Relaxed structures from a DFT study of trisilylamine adsorbed on bare C54-TiSi2(001)

They can include metastable forms and reference structures, such as a clean host or a free molecule. Learned potentials proposed many of the starting structures, and made any amorphous part.

A slab (9 H, 1 N, 67 Si and 32 Ti atoms), relaxed in rev-vdW-DF2 with the first 48 atoms held:
109
Lattice="12.6175 0 0 -1.7729 12.5619 0 0 0 27.1512" pbc="T T F"
Si 4.99 0.255 5.028
Ti 2.255 0.785 5.028
Si 12.138 1.314 5.028
Si 9.5 1.826 5.028
Ti 6.765 2.355 5.028
Si 4.03 2.885 5.028
Si 1.392 3.396 5.028
Ti 11.275 3.926 5.028
Si 8.541 4.455 5.028
Si 5.902 4.967 5.028
Ti 3.168 5.496 5.028
Si 0.432 6.026 5.028
Si 10.412 6.536 5.028
Ti 7.678 7.066 5.028
Si 4.942 7.595 5.028
Si 2.305 8.107 5.028
Ti -0.43 8.636 5.028
Si 9.453 9.166 5.028
Si 6.814 9.677 5.028
Ti 4.08 10.207 5.028
Si 1.344 10.736 5.028
Si -1.293 11.247 5.028
Ti 8.59 11.777 5.028
Si 5.855 12.306 5.028
Ti 0 0 7.167
Si 9.883 0.53 7.167
Si 7.244 1.041 7.167
Ti 4.51 1.571 7.167
Si 1.775 2.1 7.167
Si 11.755 2.611 7.167
Ti 9.02 3.141 7.167
Si 6.285 3.67 7.167
Si 3.647 4.181 7.167
Ti 0.912 4.71 7.167
Si 10.795 5.24 7.167
Si 8.157 5.751 7.167
Ti 5.422 6.281 7.167
Si 2.688 6.811 7.167
Si 0.049 7.322 7.167
Ti 9.932 7.852 7.167
Si 7.197 8.381 7.167
Si 4.559 8.892 7.167
Ti 1.825 9.421 7.167
Si -0.91 9.951 7.167
Si 9.069 10.462 7.167
Ti 6.334 10.992 7.167
Si 3.6 11.521 7.167
Si 0.961 12.032 7.167
Si 3.602 0.507 9.347
Si 0.938 1.027 9.298
Si 8.23 2.006 9.293
Si 5.315 2.677 9.293
Si -0.031 3.703 9.288
Ti 7.208 4.71 9.336
Si 4.464 5.313 9.332
Si 1.821 5.777 9.292
Ti 11.72 6.294 9.342
Si 6.352 7.303 9.313
Ti 3.607 7.865 9.286
Si 0.893 8.387 9.302
Si 10.848 8.896 9.308
Ti 8.138 9.417 9.293
Si 5.402 9.956 9.313
Si 2.786 10.442 9.341
Si 9.917 11.521 9.303
Ti 10.842 1.551 9.363
Ti 2.688 3.15 9.383
Si 9.858 4.221 9.407
Si 8.984 6.831 9.372
Ti 0.027 10.998 9.374
Si 7.29 11.964 9.397
Ti 4.539 12.561 9.412
Si 6.843 2.575 11.163
Ti 0.547 2.401 11.367
Si 10.558 3.01 11.38
Si 2.191 4.652 11.413
Si -0.322 4.886 11.44
Si 6.635 6.007 11.425
Ti 1.32 7.076 11.436
Si 11.182 7.714 11.426
Ti 5.913 8.588 11.448
Si 0.537 9.544 11.433
Ti 10.42 10.238 11.419
Si 11.342 0.185 11.508
Si 3.431 1.692 11.466
Ti 4.854 4.045 11.528
Si 4.055 6.654 11.493
Si 8.611 8.174 11.489
Si 3.2 9.095 11.502
Si 5.284 11.082 11.491
Ti 2.239 11.688 11.484
Si -0.413 12.51 11.46
Ti 8.655 0.82 11.609
Ti 9.45 5.571 11.601
Si 7.817 10.589 11.558
Si 6.016 0.502 12.162
H 10.248 0.594 12.691
Si 9.215 2.877 13.275
H 4.677 4.098 13.349
H 8.278 1.608 13.412
N 8.329 4.409 13.4
H 10.109 6.275 13.391
Si 6.394 4.234 13.579
H 6.443 2.977 14.415
Si 9.096 5.631 14.383
H 10.095 2.745 14.483
H 6.21 5.358 14.564
H 8.179 6.704 14.839
H 9.94 5.103 15.491

A slab (9 H, 1 N, 67 Si and 32 Ti atoms), relaxed in vdW-DF2 with the first 48 atoms held:
109
Lattice="12.8861 0 0 -1.8106 12.8293 0 0 0 27.729" pbc="T T F"
Si 5.096 0.261 5.135
Ti 2.303 0.802 5.135
Si 12.396 1.342 5.135
Si 9.702 1.865 5.135
Ti 6.909 2.405 5.135
Si 4.116 2.946 5.135
Si 1.421 3.468 5.135
Ti 11.515 4.009 5.135
Si 8.722 4.55 5.135
Si 6.028 5.072 5.135
Ti 3.235 5.613 5.135
Si 0.442 6.154 5.135
Si 10.634 6.676 5.135
Ti 7.841 7.217 5.135
Si 5.048 7.757 5.135
Si 2.354 8.28 5.135
Ti -0.44 8.82 5.135
Si 9.654 9.361 5.135
Si 6.959 9.883 5.135
Ti 4.166 10.424 5.135
Si 1.373 10.964 5.135
Si -1.321 11.486 5.135
Ti 8.773 12.027 5.135
Si 5.979 12.568 5.135
Ti 0 0 7.319
Si 10.093 0.541 7.319
Si 7.399 1.063 7.319
Ti 4.606 1.604 7.319
Si 1.813 2.144 7.319
Si 12.005 2.666 7.319
Ti 9.212 3.207 7.319
Si 6.419 3.749 7.319
Si 3.725 4.27 7.319
Ti 0.931 4.811 7.319
Si 11.025 5.352 7.319
Si 8.331 5.873 7.319
Ti 5.538 6.415 7.319
Si 2.745 6.956 7.319
Si 0.05 7.478 7.319
Ti 10.144 8.019 7.319
Si 7.35 8.559 7.319
Si 4.656 9.081 7.319
Ti 1.864 9.622 7.319
Si -0.929 10.163 7.319
Si 9.262 10.685 7.319
Ti 6.469 11.226 7.319
Si 3.677 11.766 7.319
Si 0.982 12.288 7.319
Si 3.682 0.561 9.514
Si 0.939 1.012 9.479
Ti 11.043 1.628 9.532
Si 8.335 2.114 9.462
Si 5.47 2.673 9.457
Ti 2.745 3.192 9.512
Si -0.025 3.817 9.46
Si 4.588 5.361 9.472
Si 1.904 5.828 9.474
Ti -0.88 6.471 9.541
Si 9.188 6.968 9.535
Si 6.511 7.449 9.459
Si 1.007 8.523 9.453
Si 10.979 9.088 9.501
Si 2.917 10.721 9.518
Si 10.047 11.811 9.54
Si 7.473 12.278 9.474
Ti 6.439 0.003 9.572
Si 10.088 4.3 9.629
Ti 7.371 4.807 9.58
Ti 3.686 8.053 9.606
Ti 8.309 9.645 9.603
Si 5.434 10.119 9.572
Ti 0.017 11.198 9.574
Si 6.894 2.361 11.402
Ti 0.574 2.47 11.521
Si -0.44 8.749 11.492
Si 6.468 11.22 11.507
Ti 8.972 0.853 11.61
Ti 4.903 3.947 11.641
Si 2.205 4.635 11.63
Si -0.346 4.993 11.609
Si 4.33 6.487 11.641
Ti 1.566 7.145 11.638
Ti 10.618 10.516 11.619
Ti 2.439 12.165 11.64
Si 3.275 1.725 11.71
Si 10.818 3.021 11.655
Si 9.248 8.162 11.69
Ti 6.206 8.627 11.668
Si 1.997 9.687 11.653
Si -0.34 12.791 11.662
Si 11.794 0.331 11.769
Ti 9.62 5.622 11.84
Si 6.842 5.895 11.978
Si 6.645 0.054 12.376
Si 3.775 8.474 12.706
Si 8.273 10.034 12.665
H 10.537 0.43 12.77
H 4.931 3.916 13.663
N 9.678 5.136 13.777
Si 9.995 3.423 13.866
Si 6.056 4.925 14.03
H 8.834 2.616 14.33
H 11.147 3.109 14.758
H 6.942 4.111 14.896
H 5.337 5.918 14.863
H 10.712 7.236 15.06
Si 9.64 6.215 15.155
H 8.335 6.92 15.231
H 9.833 5.439 16.407

A slab (9 H, 1 N, 67 Si and 32 Ti atoms), relaxed in optB88-vdW with the first 48 atoms held:
109
Lattice="12.6778 0 0 -1.7814 12.6219 0 0 0 27.2808" pbc="T T F"
Si 5.014 0.257 5.052
Ti 2.265 0.789 5.052
Si 12.195 1.321 5.052
Si 9.545 1.835 5.052
Ti 6.797 2.366 5.052
Si 4.05 2.899 5.052
Si 1.398 3.412 5.052
Ti 11.329 3.945 5.052
Si 8.581 4.476 5.052
Si 5.93 4.99 5.052
Ti 3.183 5.522 5.052
Si 0.434 6.054 5.052
Si 10.462 6.568 5.052
Ti 7.714 7.1 5.052
Si 4.966 7.632 5.052
Si 2.316 8.146 5.052
Ti -0.433 8.677 5.052
Si 9.498 9.21 5.052
Si 6.847 9.723 5.052
Ti 4.099 10.256 5.052
Si 1.351 10.787 5.052
Si -1.299 11.3 5.052
Ti 8.631 11.833 5.052
Si 5.883 12.365 5.052
Ti 0 0 7.201
Si 9.93 0.532 7.201
Si 7.279 1.046 7.201
Ti 4.532 1.578 7.201
Si 1.783 2.11 7.201
Si 11.811 2.623 7.201
Ti 9.063 3.156 7.201
Si 6.315 3.688 7.201
Si 3.665 4.201 7.201
Ti 0.916 4.733 7.201
Si 10.847 5.265 7.201
Si 8.196 5.779 7.201
Ti 5.448 6.311 7.201
Si 2.701 6.843 7.201
Si 0.049 7.357 7.201
Ti 9.98 7.889 7.201
Si 7.231 8.421 7.201
Si 4.581 8.934 7.201
Ti 1.834 9.466 7.201
Si -0.914 9.999 7.201
Si 9.113 10.512 7.201
Ti 6.364 11.045 7.201
Si 3.617 11.576 7.201
Si 0.966 12.089 7.201
Si 0.943 1.028 9.332
Si 8.263 2.016 9.339
Si 5.335 2.694 9.327
Si -0.03 3.724 9.32
Si 1.834 5.799 9.33
Ti 3.626 7.9 9.323
Si 0.901 8.425 9.341
Si 10.902 8.938 9.344
Ti 8.182 9.46 9.329
Si 9.964 11.579 9.34
Si 3.629 0.516 9.394
Ti 10.888 1.561 9.411
Ti 2.7 3.165 9.421
Ti 7.244 4.736 9.373
Si 4.483 5.342 9.377
Ti 11.774 6.324 9.388
Si 9.025 6.871 9.408
Si 6.385 7.332 9.352
Si 5.421 10.003 9.354
Si 2.813 10.489 9.393
Ti 0.032 11.051 9.425
Si 7.33 12.011 9.446
Si 9.892 4.241 9.461
Ti 4.564 12.611 9.457
Si 6.812 2.498 11.205
Ti 0.546 2.415 11.388
Si 10.611 3.041 11.434
Ti 10.487 10.296 11.447
Si 3.43 1.697 11.52
Si 2.198 4.67 11.459
Si -0.313 4.893 11.483
Si 6.662 6.022 11.47
Si 4.072 6.697 11.547
Ti 1.323 7.098 11.47
Si 11.238 7.775 11.471
Si 8.666 8.206 11.537
Ti 5.95 8.619 11.486
Si 0.567 9.565 11.484
Si 5.45 11.141 11.534
Ti 2.229 11.746 11.525
Si -0.421 12.601 11.511
Si 11.419 0.184 11.558
Ti 8.716 0.836 11.648
Ti 4.878 4.061 11.574
Ti 9.486 5.615 11.636
Si 3.227 9.115 11.572
Si 7.899 10.576 11.649
Si 6.082 0.411 12.255
H 10.317 0.568 12.723
Si 9.279 2.927 13.336
H 4.714 4.113 13.396
H 8.36 1.665 13.456
N 8.366 4.438 13.464
H 10.148 6.287 13.468
Si 6.424 4.257 13.635
Si 9.122 5.668 14.443
H 10.163 2.794 14.534
H 6.475 3.004 14.465
H 6.234 5.377 14.614
H 8.204 6.748 14.861
H 9.935 5.158 15.577

A slab (64 Si and 32 Ti atoms), relaxed in rev-vdW-DF2 with the first 48 atoms held:
96
Lattice="12.6175 0 0 -1.7729 12.5619 0 0 0 27.1512" pbc="T T F"
Si 4.99 0.255 5.028
Ti 2.255 0.785 5.028
Si 12.138 1.314 5.028
Si 9.5 1.826 5.028
Ti 6.765 2.355 5.028
Si 4.03 2.885 5.028
Si 1.392 3.396 5.028
Ti 11.275 3.926 5.028
Si 8.541 4.455 5.028
Si 5.902 4.967 5.028
Ti 3.168 5.496 5.028
Si 0.432 6.026 5.028
Si 10.412 6.536 5.028
Ti 7.678 7.066 5.028
Si 4.942 7.595 5.028
Si 2.305 8.107 5.028
Ti -0.43 8.636 5.028
Si 9.453 9.166 5.028
Si 6.814 9.677 5.028
Ti 4.08 10.207 5.028
Si 1.344 10.736 5.028
Si -1.293 11.247 5.028
Ti 8.59 11.777 5.028
Si 5.855 12.306 5.028
Ti 0 0 7.167
Si 9.883 0.53 7.167
Si 7.244 1.041 7.167
Ti 4.51 1.571 7.167
Si 1.775 2.1 7.167
Si 11.755 2.611 7.167
Ti 9.02 3.141 7.167
Si 6.285 3.67 7.167
Si 3.647 4.181 7.167
Ti 0.912 4.71 7.167
Si 10.795 5.24 7.167
Si 8.157 5.751 7.167
Ti 5.422 6.281 7.167
Si 2.688 6.811 7.167
Si 0.049 7.322 7.167
Ti 9.932 7.852 7.167
Si 7.197 8.381 7.167
Si 4.559 8.892 7.167
Ti 1.825 9.421 7.167
Si -0.91 9.951 7.167
Si 9.069 10.462 7.167
Ti 6.334 10.992 7.167
Si 3.6 11.521 7.167
Si 0.961 12.032 7.167
Si 0.917 1.054 9.296
Si 8.214 2.023 9.284
Si 5.335 2.651 9.296
Ti 2.701 3.143 9.301
Si -0.046 3.71 9.314
Si 4.496 5.256 9.298
Si 1.84 5.699 9.323
Ti 11.722 6.279 9.311
Si 9.007 6.839 9.339
Si 6.362 7.301 9.306
Si 0.926 8.337 9.309
Si 10.888 8.854 9.334
Ti 8.152 9.412 9.283
Si 5.405 9.965 9.301
Si 2.754 10.48 9.331
Si 9.942 11.497 9.313
Si 7.292 11.956 9.341
Ti 6.311 0.015 9.423
Si 3.581 0.586 9.393
Ti 10.822 1.568 9.402
Si 9.922 4.202 9.351
Ti 7.234 4.698 9.372
Ti 3.621 7.86 9.358
Ti 0.042 10.976 9.389
Si 6.909 2.595 11.195
Si 11.386 0.074 11.449
Ti 0.302 2.354 11.402
Ti 4.803 3.971 11.447
Si 6.749 6.125 11.433
Si 4.204 6.476 11.427
Ti 1.457 6.984 11.427
Ti 5.89 8.611 11.412
Ti 10.475 10.181 11.441
Si -0.465 12.525 11.438
Ti 8.639 0.686 11.474
Si 9.998 3.024 11.47
Si 2.086 4.303 11.5
Si -0.429 4.94 11.455
Ti 9.525 5.603 11.48
Si 11.301 7.56 11.502
Si 8.596 8.214 11.489
Si 3.122 9.295 11.472
Si 0.543 9.421 11.463
Si 7.771 10.623 11.519
Si 5.2 11.072 11.49
Ti 2.169 11.764 11.462
Si 3.065 1.939 11.588
Si 6.02 0.558 12.142

A slab (64 Si and 32 Ti atoms), relaxed in vdW-DF2 with the first 48 atoms held:
96
Lattice="12.8861 0 0 -1.8106 12.8293 0 0 0 27.729" pbc="T T F"
Si 5.096 0.261 5.135
Ti 2.303 0.802 5.135
Si 12.396 1.342 5.135
Si 9.702 1.865 5.135
Ti 6.909 2.405 5.135
Si 4.116 2.946 5.135
Si 1.421 3.468 5.135
Ti 11.515 4.009 5.135
Si 8.722 4.55 5.135
Si 6.028 5.072 5.135
Ti 3.235 5.613 5.135
Si 0.442 6.154 5.135
Si 10.634 6.676 5.135
Ti 7.841 7.217 5.135
Si 5.048 7.757 5.135
Si 2.354 8.28 5.135
Ti -0.44 8.82 5.135
Si 9.654 9.361 5.135
Si 6.959 9.883 5.135
Ti 4.166 10.424 5.135
Si 1.373 10.964 5.135
Si -1.321 11.486 5.135
Ti 8.773 12.027 5.135
Si 5.979 12.568 5.135
Ti 0 0 7.319
Si 10.093 0.541 7.319
Si 7.399 1.063 7.319
Ti 4.606 1.604 7.319
Si 1.813 2.144 7.319
Si 12.005 2.666 7.319
Ti 9.212 3.207 7.319
Si 6.419 3.749 7.319
Si 3.725 4.27 7.319
Ti 0.931 4.811 7.319
Si 11.025 5.352 7.319
Si 8.331 5.873 7.319
Ti 5.538 6.415 7.319
Si 2.745 6.956 7.319
Si 0.05 7.478 7.319
Ti 10.144 8.019 7.319
Si 7.35 8.559 7.319
Si 4.656 9.081 7.319
Ti 1.864 9.622 7.319
Si -0.929 10.163 7.319
Si 9.262 10.685 7.319
Ti 6.469 11.226 7.319
Si 3.677 11.766 7.319
Si 0.982 12.288 7.319
Si 4.546 5.35 9.431
Si 0.975 1.045 9.47
Si 8.318 2.111 9.474
Si 5.459 2.707 9.485
Si 0.026 3.785 9.502
Si 10.125 4.22 9.545
Ti 7.388 4.81 9.504
Si 1.894 5.885 9.466
Ti 11.96 6.416 9.531
Si 9.221 7.011 9.455
Si 0.922 8.529 9.488
Si 11.055 9.097 9.506
Si 5.484 10.152 9.537
Ti 0.03 11.21 9.549
Si 7.469 12.305 9.499
Ti 6.424 0.015 9.575
Si 3.676 0.589 9.566
Ti 11.048 1.625 9.555
Ti 2.78 3.179 9.553
Si 6.458 7.375 9.568
Ti 3.698 8.024 9.58
Ti 8.286 9.656 9.564
Si 2.902 10.642 9.575
Si 10.05 11.785 9.551
Si 6.821 2.363 11.443
Si 6.466 11.307 11.534
Ti 0.434 2.395 11.587
Ti 5.001 4.193 11.587
Ti 9.761 5.692 11.566
Ti 1.387 7.122 11.59
Si 8.664 8.029 11.645
Si -0.559 12.756 11.628
Si 11.642 0.155 11.742
Ti 8.95 0.948 11.661
Si -0.347 4.877 11.658
Si 6.979 6.118 11.692
Si 11.38 7.919 11.658
Ti 6.033 8.712 11.664
Si 0.526 9.61 11.664
Ti 10.691 10.468 11.669
Ti 2.241 11.979 11.653
Si 10.534 3.199 11.767
Si 3.239 1.631 11.907
Si 3.006 9.502 12.004
Si 2.503 3.834 12.208
Si 3.889 7.362 12.241
Si 6.483 0.009 12.335
Si 8.248 10.09 12.683
